Relaxed structures from a DFT study of interstitial H near the interface of amorphous HfO2 on amorphous InGa3Zn2O8

They can include metastable forms and reference structures, such as a clean host or a free molecule. Learned potentials proposed many of the starting structures, and made any amorphous part.

A periodic cell (Ga60HHf80In20O320Zn40, charge +1), relaxed in HSE06:
521
Lattice="11 11 0 -11 11 0 0 0 25.96" pbc="T T T"
O -4.8 8.431 0.009
O -2.861 12.325 0.054
Ga 0.86 4.862 0.156
Ga 0.878 15.877 0.163
O 0.686 1.329 0.379
O 5.76 8.832 0.391
O 0.64 12.294 0.429
Ga -9.253 9.268 0.483
Ga 1.717 9.435 0.541
O -6.703 10.993 0.646
O 0.616 18.84 0.586
O 4.461 5.772 0.74
O 4.137 11.074 0.655
O 4.433 16.739 0.724
O -0.921 16.763 0.82
O -0.706 5.865 0.891
O 0.295 8.231 0.912
O 3.227 8.402 0.893
O -7.581 8.458 0.892
Zn -6.266 12.901 0.938
Zn 4.75 12.905 1.005
In -1.245 2.458 1.109
In -1.219 13.339 1.152
O -3.174 9.784 1.268
O 7.836 9.86 1.358
Zn 7.2 7.949 1.59
H -4.081 14.04 1.591
O 1.788 5.533 1.661
O -3.854 5.838 1.696
Zn 7.333 11.798 1.682
O 1.711 16.474 1.71
O -3.789 16.944 1.742
Zn -3.952 7.911 1.758
Zn -3.596 11.605 1.759
In -1.124 20.864 1.846
In -1.161 9.661 1.906
Ga 4.639 9.685 1.884
O -9.959 10.3 1.905
Ga -6.529 9.742 2.042
O 1.057 10.38 2.02
Ga -9.588 12.271 2.121
O 6.168 13.665 2.141
O -4.918 13.882 2.051
Zn 5.641 15.599 2.066
Ga 1.436 12.266 2.176
O -7.84 13.023 2.167
O 3.142 13.057 2.229
Zn -5.37 15.838 2.163
Ga 0.302 17.848 2.222
Ga 0.427 6.772 2.254
O 0.579 3.006 2.377
O -2.014 7.658 2.437
In 3.342 17.773 2.423
O -1.497 18.788 2.415
O -1.666 11.757 2.531
O 9.368 11.88 2.483
O 0.518 13.914 2.473
O -2.301 14.603 2.455
Ga -2.112 16.475 2.522
O -2.113 3.736 2.554
Ga -2.161 5.619 2.594
In 3.365 6.797 2.557
Zn 2.587 3.839 2.686
Zn 2.61 14.863 2.688
O -5.828 8.067 2.841
O 5.133 7.977 2.9
O 5.858 11.032 2.879
O -5.151 11.104 2.934
O 1.606 18.854 3.099
O 1.623 7.842 3.167
O 4.137 4.914 3.405
O 3.466 10.108 3.352
O -7.642 10.156 3.45
O 4.177 15.957 3.364
O -0.429 5.748 3.542
O -0.432 16.623 3.467
Zn 7.501 13.889 3.592
Ga 1.682 9.642 3.722
Ga -9.505 9.652 3.735
Zn 4.095 11.943 3.654
Zn -6.987 11.995 3.686
Ga 0.125 4.033 3.874
Ga 0.223 15.005 3.942
O -0.809 9.563 4.043
O -9.798 11.751 4.047
O 1.209 11.695 4.134
Zn -2.915 13.812 4.075
O -0.677 20.72 4.071
O -2.792 17.06 4.273
O -2.84 5.999 4.364
Ga 6.789 10.639 4.396
Ga -4.268 10.651 4.475
In -0.866 11.624 4.549
In 10.095 11.821 4.522
In -1.883 18.96 4.483
O 1.851 4.138 4.585
In -2.035 7.917 4.566
O 7.154 8.872 4.593
O 1.92 15.194 4.617
Ga -5.627 7.863 4.693
Ga 5.509 7.903 4.683
O -3.974 8.876 4.684
O 3.3 6.799 4.947
O 8.021 11.966 4.928
O 3.407 17.913 4.869
O -0.78 2.951 5.048
O -2.939 11.924 5.003
O -0.896 13.956 5.014
O -4.32 14.57 5.086
O 6.56 14.551 5.09
Ga 3.366 4.987 5.2
Ga 3.465 16.072 5.163
O 3.735 12.84 5.273
O -7.273 12.949 5.267
Ga -3.787 16.229 5.537
Ga -3.845 5.164 5.596
O 1.655 9.31 5.582
O 1.621 20.311 5.587
O -5.163 6.425 5.71
O 5.868 6.438 5.683
O 5.89 11.15 5.922
O -5.131 11.224 5.98
In 1.95 12.206 6.045
In -9.078 12.297 6.005
Zn -5.874 13.902 6.133
Ga 2.734 19.022 6.149
Ga 2.743 7.986 6.164
Zn 5.043 13.874 6.163
O -6.455 8.684 6.341
O 4.569 8.655 6.296
O -1.247 18.881 6.447
O -1.29 7.882 6.496
O -0.166 0.365 6.578
O -0.185 11.28 6.587
Zn 0.039 9.267 6.68
Ga 7.416 12.051 6.735
Zn -0.004 20.355 6.655
Ga -0.553 3.402 6.811
O 4.088 4.485 6.838
Ga -3.561 12.04 6.827
Ga -0.584 14.352 6.812
O 4.063 15.506 6.828
Ga 4.742 10.341 7.073
Ga -6.277 10.37 7.11
O 1.08 2.689 7.302
O -0.478 5.144 7.313
O -3.09 5.17 7.298
O 1.039 13.612 7.285
O -0.471 16.102 7.276
O -3.066 16.186 7.264
Zn -5.366 7.234 7.413
Zn 5.641 7.208 7.398
O -7.978 11.024 7.38
O 3.041 10.969 7.412
O -1.901 2.335 7.592
Ga -1.89 6.58 7.644
O -4.677 13.299 7.578
O -1.916 13.277 7.598
O 6.311 13.276 7.556
Ga -1.885 17.606 7.61
O 2.03 18.397 7.713
O 2.004 7.453 7.756
O -2.687 10.708 7.81
O 8.314 10.747 7.762
O -3.623 7.62 8.242
O 7.392 7.641 8.2
Ga -1.075 11.578 8.229
Ga 9.899 11.658 8.197
Zn 0.9 5.895 8.319
Zn 0.911 16.863 8.266
O -5.224 10.384 8.597
O 5.78 10.38 8.57
In -3.325 3.574 8.68
O 0.39 9.802 8.682
In -3.317 14.595 8.673
O 0.404 20.789 8.651
Ga 4.211 4.648 8.765
Ga 7.441 9.404 8.829
Ga 4.199 15.651 8.769
O -6.471 6.636 8.889
O 4.533 6.638 8.876
Ga -3.568 9.382 8.871
Ga -8.812 10.337 8.882
Ga 2.197 10.313 8.919
Zn 1.767 2.648 9.023
Zn 1.754 13.646 9.01
O 3.75 13.86 9.142
O -0.817 6.88 9.238
Zn -5.546 12.536 9.191
Zn 5.46 12.504 9.167
O -7.234 13.865 9.172
O -0.808 17.87 9.199
Ga 2.833 18.373 9.447
Ga 2.843 7.372 9.473
O 2.364 5.456 9.615
O -7.559 9.165 9.56
O 3.452 9.155 9.604
O -4.989 15.625 9.558
O 5.999 15.611 9.565
O 2.351 16.447 9.598
Ga -0.286 8.675 10.032
O -9.062 11.77 9.962
O 1.937 11.767 9.968
O -1.111 11.968 10.048
O 9.89 11.979 10.031
Ga -0.282 19.675 9.994
O -2.062 9.296 10.145
O 8.941 9.304 10.102
O -3.836 13.048 10.099
O 7.16 13.039 10.095
In -4.69 6.62 10.188
In 6.308 6.633 10.182
O -2.146 15.146 10.437
O -2.144 4.146 10.457
O -4.589 8.821 10.486
O 6.415 8.826 10.463
O 1.328 7.822 10.621
O 1.322 18.816 10.601
Ga -1.463 5.855 10.704
Ga -6.156 9.868 10.665
Ga 4.857 9.869 10.683
O 1.098 14.136 10.748
Ga -1.456 16.852 10.668
O 1.119 3.139 10.762
O -6.189 11.686 10.772
O 4.809 11.686 10.757
Ga -2.706 11.934 11.024
Ga 8.302 11.936 11.017
Zn -10.528 11.433 11.124
Zn 0.475 11.441 11.143
O -2.865 17.847 11.147
O -2.878 6.84 11.185
In -7.699 12.986 11.204
In 3.301 12.983 11.197
Ga 1.839 4.787 11.419
Ga 1.824 15.788 11.399
Zn -3.765 14.476 11.559
Zn 7.231 14.472 11.56
O 3.531 4.003 11.719
O -0.029 5.32 11.702
Ga -3.064 8.798 11.689
Ga 7.945 8.806 11.652
O 3.517 15.002 11.693
O -0.051 16.304 11.702
O -5.924 6.654 11.865
O 5.076 6.659 11.863
O 0.092 9.598 11.871
O 0.077 20.589 11.854
In -0.725 3.149 12.041
In -0.73 14.141 12.052
O -3.314 10.684 12.22
O 7.703 10.679 12.207
O -6.501 9.343 12.373
O 4.518 9.368 12.395
Ga 4.722 5.049 12.542
Ga 1.133 8.033 12.508
O -2.641 13.104 12.508
O 8.353 13.099 12.508
Ga 4.712 16.04 12.525
Ga 1.121 19.027 12.491
O -0.017 1.294 12.803
O 2.111 6.317 12.84
O -0.017 12.287 12.827
O 2.094 17.314 12.819
O -8.192 11.938 12.917
O 2.812 11.955 12.932
O -4.761 15.127 12.989
O 6.219 15.112 12.976
Zn -5.318 8.039 13.181
Zn 5.687 8.046 13.18
O 1.272 3.715 13.339
O 7.587 8.233 13.331
O 1.268 14.708 13.326
O -0.409 7.4 13.418
O -3.415 8.242 13.376
O -0.416 18.384 13.408
Zn -0.601 10.418 13.484
Zn 10.388 10.431 13.461
Zn -7.55 10.217 13.609
Zn 3.457 10.229 13.632
O -1.298 4.207 13.819
Hf 0.255 5.515 13.88
O -1.291 15.178 13.863
Hf 0.248 16.502 13.877
Hf 1.559 1.925 14.1
O 2.107 8.617 14.072
Hf -3.578 11.795 14.099
Hf 7.423 11.807 14.092
Hf 1.55 12.935 14.112
O 2.093 19.612 14.056
O 4.321 5.237 14.396
O 4.298 16.237 14.372
Zn -2.081 7.463 14.53
Zn -2.085 18.459 14.477
Hf 3.18 6.916 14.717
O -2.058 10.689 14.739
O 8.943 10.695 14.736
O -5.265 13.024 14.73
O 5.729 13.031 14.713
Hf 3.176 17.92 14.698
O -6.086 7.931 14.966
O 4.922 7.938 14.966
O -10.43 10.843 15.039
Hf -5.226 15.011 15.045
Hf 5.749 15.024 15.042
O 0.549 10.825 15.088
O -4.862 10.612 15.274
O 6.122 10.623 15.262
O 8.468 13.144 15.345
O 1.663 5.675 15.381
O -2.539 13.13 15.364
O 1.675 16.647 15.354
O -7.676 10.56 15.512
O 3.319 10.575 15.535
O -7.973 13.406 15.498
O 3.001 13.427 15.52
O -3.67 5.068 15.607
O -0.916 5.949 15.629
O -3.636 16.03 15.646
O -0.897 16.924 15.643
O 0.388 2.238 15.741
Hf -1.862 4.097 15.819
O 0.361 13.243 15.753
Hf -1.817 15.058 15.872
Hf -9.414 9.479 16.132
Hf -1.058 11.858 16.122
Hf 9.957 11.881 16.102
Hf -6.386 11.966 16.122
Hf 4.597 12.004 16.112
O -3.047 18.933 16.085
O -3.034 7.895 16.16
Hf 1.59 9.457 16.155
Hf -4.831 8.844 16.423
Hf 6.154 8.872 16.41
O 2.717 7.677 16.606
O 2.685 18.658 16.595
O 0.014 19.12 16.645
O 0.002 8.123 16.725
O 5.411 14.927 17.027
Hf 0.72 17.223 17.047
Hf 1.836 2.997 17.139
O -0.049 4.112 17.078
Hf 0.673 6.201 17.091
O -5.562 14.979 17.055
O -0.031 15.114 17.126
Hf 1.816 13.99 17.172
O 5.494 7.171 17.543
O -0.926 10.406 17.532
O 10.176 10.394 17.458
O -5.521 7.185 17.553
O -5.022 12.21 17.615
O 5.926 12.191 17.62
Hf -1.85 19.559 17.612
O -2.565 4.252 17.73
Hf -4.157 5.609 17.81
Hf -1.867 8.492 17.757
O 7.517 9.748 17.844
O -2.532 15.33 17.818
Hf -4.188 16.598 17.787
O -1.477 1.795 17.904
O -6.059 9.72 17.907
O -3.524 9.669 17.91
O 4.963 9.674 17.942
O -8.797 10.071 17.881
O 2.163 10.088 17.895
O -7.466 12.889 17.879
O -1.463 12.894 17.891
O 3.484 12.879 17.905
O 2.175 4.832 18.007
O 2.193 15.839 18.008
Hf -7.325 8.097 18.426
Hf 3.685 8.06 18.442
O 1.093 1.766 18.519
O 1.036 12.749 18.567
O -2.762 17.926 18.602
O -2.765 6.825 18.683
Hf -5.695 13.821 18.808
Hf 5.271 13.825 18.804
Hf -0.949 3.612 18.91
O -0.25 5.743 18.924
O -0.224 16.793 18.871
O 1.657 7.497 18.992
Hf -0.941 14.7 18.97
O 1.65 18.542 18.997
Hf -4.58 10.922 19.207
Hf 6.392 10.91 19.215
Hf 10.056 11.354 19.264
Hf -8.301 11.504 19.29
Hf -0.916 11.478 19.253
Hf 2.663 11.488 19.324
O 6.064 15.753 19.423
O -4.868 15.746 19.46
O -0.868 19.535 19.462
O -0.878 8.386 19.554
O 3.838 6.41 19.65
O 3.822 17.462 19.669
O -4.05 13.119 19.813
O 6.899 13.08 19.815
Hf 1.763 5.601 19.916
Hf 1.78 16.648 19.905
O -6.341 11.932 19.977
O 4.62 11.91 19.991
O -7.738 9.419 20.102
O 3.263 9.413 20.084
O -10.188 10.804 20.148
O -2.621 10.806 20.104
O 8.333 10.781 20.138
O 0.759 10.767 20.172
Hf -1.53 17.669 20.218
O 0.737 3.865 20.309
O -2.136 4.481 20.296
O 0.755 14.905 20.307
O -1.092 2.022 20.439
Hf -1.552 6.473 20.449
O -6.78 14.422 20.445
O 4.188 14.426 20.436
Hf 0.939 8.753 20.504
O -1.15 13.135 20.491
O -2.015 15.676 20.525
Hf 0.991 19.804 20.535
O -4.855 9.73 20.905
O 6.152 9.675 20.902
O -8.595 12.592 21.119
O 2.353 12.586 21.148
Hf 4.719 5.297 21.163
Hf 4.717 16.316 21.173
O 0.396 6.762 21.279
O -2.944 7.663 21.331
Hf -3.403 14.303 21.296
Hf 7.566 14.251 21.302
O 0.344 17.807 21.251
Hf 0.589 2.242 21.509
O -2.804 18.607 21.475
Hf 0.571 13.318 21.556
O 2.659 5.572 21.731
O 2.626 16.598 21.731
Hf -2.897 9.622 21.783
Hf 8.121 9.613 21.824
Hf -6.617 9.035 21.862
Hf 4.347 9.073 21.858
O -0.734 9.422 21.931
O -0.716 20.548 21.863
O -4.393 4.9 21.983
O -5.723 7.167 22.009
O 5.218 7.172 21.989
Hf -6.773 13 22.017
Hf 4.205 13.003 22.002
O -4.338 15.969 22.011
O 2.269 8.425 22.111
O 2.267 19.438 22.151
O -1.898 5.695 22.517
O -6.729 10.96 22.525
O 4.279 10.963 22.527
O 6.211 13.133 22.541
O -4.756 13.191 22.513
O -2.305 2.748 22.909
O -6.741 14.996 22.92
O 4.21 14.967 22.887
Hf -3.787 6.668 22.951
O -2.334 13.895 22.977
Hf -3.977 17.762 22.971
O 0.49 3.44 23.102
Hf 1.631 6.759 23.055
Hf 1.592 17.747 23.074
O 0.461 0.93 23.225
O 0.39 11.95 23.235
O 0.508 14.455 23.164
O -3.873 8.721 23.435
O -2.357 10.774 23.437
O 7.009 8.756 23.457
O 8.686 10.632 23.534
Hf -0.33 10.133 23.716
Hf -0.266 21.127 23.74
Hf -1.318 4.294 23.814
O -2.122 17.096 23.754
O 0.205 19.144 23.848
O 0.413 8.209 24
O -6.747 8.905 23.998
O 4.196 8.903 24.008
O -7.823 12.688 24.016
O 3.196 12.69 24.012
Hf -1.299 15.275 24.033
O 3.098 6.356 24.407
Hf -3.918 13.207 24.442
Hf 7.086 13.166 24.439
O 3.087 17.342 24.377
O 0.294 5.774 24.461
O -5.221 5.951 24.485
O 0.34 16.739 24.512
O 5.836 6.095 24.571
Hf -7.069 10.831 24.55
Hf 3.989 10.85 24.578
Hf 1.286 2.173 24.66
O -4.902 11.311 24.689
Hf 1.31 13.097 24.7
Hf 4.138 4.515 24.807
O -2.599 6.723 24.76
O 6.139 11.252 24.771
Hf 4.12 15.464 24.772
O -9.092 10.24 24.906
O 1.88 10.369 24.941
O -2.961 3.941 24.992
Hf -3.503 9.883 25.087
Hf 7.593 9.793 25.191
O -2.97 14.926 25.203
Hf -0.821 7.349 25.345
Hf -6.404 7.429 25.35
Hf -0.958 18.334 25.314
Hf 4.505 7.504 25.443
O -1.433 9.392 25.351
O -5.596 13.998 25.351
O 5.419 13.998 25.387
O -0.313 3.483 25.517
O 2.341 3.831 25.458
O 2.328 14.784 25.488
O -1.193 20.557 25.546
O -0.296 14.424 25.583
O -2.944 18.653 25.655
Zn -3.758 5.473 25.792
Zn -3.608 16.652 25.779
O 8.231 12.344 25.95
